Relaxed structures from a DFT study of atomic H adsorbed on fluorinated α-Al2O3(0001), with 15.3 bridging F per nm²

They can include metastable forms and reference structures, such as a clean host or a free molecule. Learned potentials proposed many of the starting structures, and made any amorphous part.

A slab (Al42F42HO42, net moment 1 μB), relaxed in r2SCAN+rVV10 with the first 28 atoms held:
127
Lattice="12.5758 0 0 -6.2879 10.891 0 0 0 23" pbc="T T F"
F 10.91 0.639 5
F 1.387 1.123 5.001
F 3.873 1.349 5.001
F 6.419 2.195 5.001
F 9.472 2.679 5
F -0.618 2.905 5
F 1.928 3.751 5
F 4.981 4.235 5
F 7.466 4.461 5
F -2.563 5.307 5
F 0.489 5.791 5
F 2.975 6.017 5
F 5.521 6.863 5
F -4.002 7.347 5
F -1.516 7.573 5
F 1.03 8.419 5.001
F 4.082 8.903 5
F 6.568 9.129 5
F -3.462 9.975 5
F -0.409 10.459 5
F 2.077 10.684 5
Al 5.391 1.038 5.824
Al 0.899 2.593 5.824
Al 8.984 4.149 5.824
Al 4.492 5.705 5.824
Al 0.001 7.261 5.824
Al -4.49 8.817 5.824
Al 3.594 10.373 5.824
Al 2.696 0.519 6.153
Al 10.78 2.075 6.152
Al 6.289 3.631 6.152
Al 1.797 5.186 6.152
Al -2.694 6.742 6.152
Al 5.391 8.298 6.152
Al 0.899 9.854 6.152
O 4.28 0.076 7.066
O 6.778 0.556 7.066
O 9.605 0.924 7.066
O -0.212 1.632 7.066
O 2.287 2.112 7.066
O 5.113 2.48 7.066
O 7.873 3.188 7.066
O 10.371 3.668 7.066
O 0.622 4.036 7.066
O 3.382 4.744 7.065
O 5.88 5.224 7.066
O 8.706 5.592 7.065
O -1.11 6.3 7.066
O 1.389 6.779 7.066
O 4.215 7.147 7.066
O 6.975 7.856 7.066
O -3.103 8.336 7.066
O -0.276 8.704 7.066
O 2.483 9.412 7.066
O 4.982 9.891 7.066
O -4.768 10.259 7.066
Al 0.001 0 7.881
Al 8.085 1.556 7.881
Al 3.594 3.112 7.881
Al -0.897 4.668 7.881
Al 7.187 6.224 7.881
Al 2.696 7.779 7.88
Al -1.796 9.335 7.881
Al 5.39 1.038 8.426
Al 0.899 2.593 8.426
Al 8.984 4.149 8.425
Al 4.492 5.705 8.425
Al 0.001 7.261 8.426
Al -4.491 8.817 8.426
Al 3.594 10.372 8.425
O 8.362 0.113 9.242
O 11.188 0.483 9.241
O 1.112 0.961 9.242
O 3.87 1.669 9.242
O 6.697 2.039 9.242
O 9.197 2.517 9.241
O -0.621 3.224 9.242
O 2.206 3.595 9.241
O 4.706 4.073 9.241
O 7.463 4.78 9.242
O -2.286 5.15 9.241
O 0.214 5.629 9.242
O 2.972 6.336 9.241
O 5.799 6.706 9.242
O 8.299 7.185 9.241
O -1.519 7.892 9.242
O 1.308 8.262 9.241
O 3.808 8.741 9.242
O 6.565 9.448 9.242
O -3.184 9.818 9.242
O -0.684 10.296 9.242
Al 2.696 0.519 10.163
Al 10.78 2.075 10.162
Al 6.289 3.631 10.163
Al 1.798 5.187 10.162
Al -2.694 6.742 10.163
Al 5.391 8.298 10.163
Al 0.899 9.854 10.163
Al 0.001 0 10.476
Al 8.085 1.556 10.476
Al 3.594 3.112 10.476
Al -0.897 4.668 10.476
Al 7.187 6.224 10.476
Al 2.696 7.78 10.476
Al -1.796 9.335 10.476
F 7.057 0.401 11.31
F 9.6 1.243 11.31
F -0.485 1.469 11.31
F 2.565 1.957 11.31
F 5.108 2.799 11.31
F 7.6 3.025 11.31
F -1.929 3.514 11.309
F 0.618 4.354 11.309
F 3.108 4.581 11.31
F 6.158 5.069 11.31
F 8.702 5.91 11.31
F -1.383 6.136 11.311
F 1.667 6.625 11.31
F 4.21 7.466 11.31
F 6.701 7.692 11.31
F -2.824 8.18 11.31
F -0.281 9.022 11.31
F 2.21 9.248 11.31
F 5.26 9.736 11.31
F -4.773 10.578 11.31
F -2.282 10.804 11.31
H -0.356 3.148 13.803

A slab (Al42F42HO42, net moment 1 μB), relaxed in r2SCAN+rVV10 with the first 28 atoms held:
127
Lattice="12.5758 0 0 -6.2879 10.891 0 0 0 23" pbc="T T F"
F 10.91 0.639 5
F 1.387 1.123 5.001
F 3.873 1.349 5.001
F 6.419 2.195 5.001
F 9.472 2.679 5
F -0.618 2.905 5
F 1.928 3.751 5
F 4.981 4.235 5
F 7.466 4.461 5
F -2.563 5.307 5
F 0.489 5.791 5
F 2.975 6.017 5
F 5.521 6.863 5
F -4.002 7.347 5
F -1.516 7.573 5
F 1.03 8.419 5.001
F 4.082 8.903 5
F 6.568 9.129 5
F -3.462 9.975 5
F -0.409 10.459 5
F 2.077 10.684 5
Al 5.391 1.038 5.824
Al 0.899 2.593 5.824
Al 8.984 4.149 5.824
Al 4.492 5.705 5.824
Al 0.001 7.261 5.824
Al -4.49 8.817 5.824
Al 3.594 10.373 5.824
Al 2.696 0.519 6.153
Al 10.78 2.075 6.152
Al 6.289 3.631 6.153
Al 1.797 5.186 6.152
Al -2.694 6.742 6.152
Al 5.391 8.298 6.152
Al 0.899 9.854 6.153
O 4.28 0.076 7.066
O 6.778 0.556 7.066
O 9.605 0.924 7.066
O -0.212 1.632 7.066
O 2.287 2.112 7.066
O 5.113 2.48 7.066
O 7.873 3.188 7.066
O 10.371 3.668 7.066
O 0.622 4.036 7.065
O 3.382 4.744 7.066
O 5.88 5.224 7.066
O 8.706 5.592 7.065
O -1.11 6.3 7.066
O 1.389 6.78 7.066
O 4.215 7.148 7.066
O 6.975 7.856 7.065
O -3.103 8.336 7.066
O -0.276 8.703 7.066
O 2.483 9.412 7.066
O 4.982 9.892 7.066
O -4.768 10.259 7.066
Al 0.001 0 7.881
Al 8.085 1.556 7.881
Al 3.594 3.112 7.881
Al -0.897 4.668 7.881
Al 7.187 6.224 7.881
Al 2.696 7.779 7.881
Al -1.796 9.335 7.881
Al 5.391 1.038 8.425
Al 0.899 2.593 8.425
Al 8.983 4.149 8.425
Al 4.492 5.705 8.425
Al 0.001 7.261 8.425
Al -4.491 8.817 8.426
Al 3.594 10.373 8.425
O 8.362 0.113 9.242
O 11.188 0.482 9.241
O 1.113 0.961 9.241
O 3.87 1.669 9.242
O 6.697 2.038 9.242
O 9.197 2.517 9.242
O -0.621 3.224 9.241
O 2.206 3.594 9.241
O 4.706 4.073 9.242
O 7.463 4.78 9.242
O -2.286 5.15 9.241
O 0.214 5.629 9.241
O 2.972 6.336 9.241
O 5.799 6.706 9.241
O 8.299 7.184 9.241
O -1.519 7.892 9.241
O 1.308 8.262 9.241
O 3.807 8.741 9.241
O 6.565 9.448 9.242
O -3.184 9.818 9.242
O -0.684 10.296 9.242
Al 2.696 0.519 10.162
Al 10.78 2.075 10.163
Al 6.289 3.631 10.163
Al 1.797 5.186 10.163
Al -2.694 6.742 10.162
Al 5.39 8.298 10.162
Al 0.899 9.854 10.163
Al 0.001 0 10.476
Al 8.085 1.556 10.476
Al 3.594 3.112 10.476
Al -0.897 4.668 10.476
Al 7.187 6.223 10.476
Al 2.696 7.779 10.476
Al -1.795 9.336 10.476
F 7.057 0.401 11.31
F 9.6 1.243 11.31
F -0.485 1.469 11.31
F 2.565 1.957 11.31
F 5.109 2.798 11.31
F 7.599 3.025 11.31
F -1.926 3.513 11.31
F 0.617 4.354 11.31
F 3.108 4.58 11.31
F 6.158 5.069 11.31
F 8.701 5.911 11.311
F -1.383 6.136 11.31
F 1.667 6.625 11.31
F 4.21 7.466 11.31
F 6.701 7.692 11.31
F -2.824 8.18 11.31
F -0.281 9.022 11.31
F 2.21 9.248 11.31
F 5.261 9.736 11.311
F -4.773 10.578 11.31
F -2.282 10.804 11.311
H -4.495 8.853 13.626
